Relaxed crystal structures

LiCuIn2S4 (I-4), relaxed in HSE06:
{"group": "I-4", "cell": {"a": 5.609, "c": 11.236}, "sites": [["Li", "2a", 0, 0, 0], ["Cu", "2c", 0, 0.5, 0.25], ["In", "2b", 0, 0, 0.5], ["In", "2d", 0, 0.5, 0.75], ["S", "8g", 0.2367, 0.2555, 0.1275]]}

CuBe2BS4 (I-4), relaxed in HSE06:
{"group": "I-4", "cell": {"a": 4.837, "c": 9.764}, "sites": [["B", "2a", 0, 0, 0], ["Cu", "2c", 0, 0.5, 0.25], ["Be", "2b", 0, 0, 0.5], ["Be", "2d", 0, 0.5, 0.75], ["S", "8g", 0.2467, 0.2194, 0.1146]]}

CuBe2BS4 (I-42m), relaxed in HSE06:
{"group": "I-42m", "cell": {"a": 4.943, "c": 9.312}, "sites": [["Cu", "2a", 0, 0, 0], ["B", "2b", 0, 0, 0.5], ["Be", "4d", 0, 0.5, 0.25], ["S", "8i", 0.2793, 0.2793, 0.1248]]}

CuBe2BS4 (Pc), relaxed in r2SCAN:
{"group": "Pn", "cell": {"a": 6.798, "b": 5.958, "c": 5.658, "beta": 90.08}, "sites": [["Be", "2a", 0, 0.8494, 0], ["B", "2a", 0.5, 0.8349, 0.0002], ["Cu", "2a", 0.2505, 0.3369, 0.0107], ["Be", "2a", 0.7476, 0.3214, 0.0001], ["S", "2a", 0.0091, 0.8639, 0.3752], ["S", "2a", 0.4895, 0.833, 0.3454], ["S", "2a", 0.2354, 0.3335, 0.4035], ["S", "2a", 0.764, 0.3073, 0.3749]]}

CuBe2BS4 (Pc), relaxed in HSE06:
{"group": "Pn", "cell": {"a": 6.795, "b": 5.963, "c": 5.652, "beta": 90.11}, "sites": [["Be", "2a", 0, 0.85, 0], ["B", "2a", 0.5004, 0.8349, 0.0005], ["Cu", "2a", 0.251, 0.3374, 0.0108], ["Be", "2a", 0.7478, 0.3203, 0], ["S", "2a", 0.011, 0.8658, 0.3746], ["S", "2a", 0.4882, 0.8342, 0.3444], ["S", "2a", 0.2352, 0.334, 0.4073], ["S", "2a", 0.7645, 0.304, 0.3743]]}

Rb2CuTaS4 (Fddd), relaxed in HSE06:
{"group": "Fddd", "origin": 1, "cell": {"a": 5.593, "b": 13.83, "c": 24.172}, "sites": [["Ta", "8a", 0, 0, 0], ["Cu", "8b", 0, 0, 0.5], ["Rb", "16g", 0, 0, 0.3234], ["S", "32h", 0.2405, 0.0959, 0.0529]]}

RbY2CuS4 (Cmcm), relaxed in HSE06:
{"group": "Cmcm", "cell": {"a": 3.985, "b": 13.696, "c": 13.785}, "sites": [["Rb", "4c", 0, 0.8919, 0.25], ["Cu", "4c", 0, 0.1656, 0.25], ["Y", "8f", 0, 0.3659, 0.5622], ["S", "8f", 0, 0.2595, 0.3925], ["S", "4c", 0, 0.5753, 0.25], ["S", "4a", 0, 0, 0]]}

CuBe2BS4 (Pmn21), relaxed in HSE06:
{"group": "Pmn2_1", "cell": {"a": 6.945, "b": 5.82, "c": 5.651}, "sites": [["Cu", "2a", 0, 0.8411, 0], ["B", "2a", 0, 0.1832, 0.493], ["Be", "4b", 0.2512, 0.3272, -0.0053], ["S", "2a", 0, 0.8632, 0.3991], ["S", "2a", 0, 0.2015, 0.8371], ["S", "4b", 0.2238, 0.3346, 0.3691]]}

CuBe2BS4 (Pna21), relaxed in HSE06:
{"group": "Pna2_1", "cell": {"a": 11.942, "b": 6.793, "c": 5.656}, "sites": [["Cu", "4a", 0.1666, 0.5049, 0], ["Be", "4a", 0.1611, 0.0088, -0.0136], ["B", "4a", 0.4172, 0.2612, -0.0135], ["Be", "4a", 0.4256, 0.7507, -0.0139], ["S", "4a", 0.1635, 0.5209, 0.3939], ["S", "4a", 0.1566, 0.9918, 0.3616], ["S", "4a", 0.4164, 0.2665, 0.3305], ["S", "4a", 0.4332, 0.7473, 0.361]]}
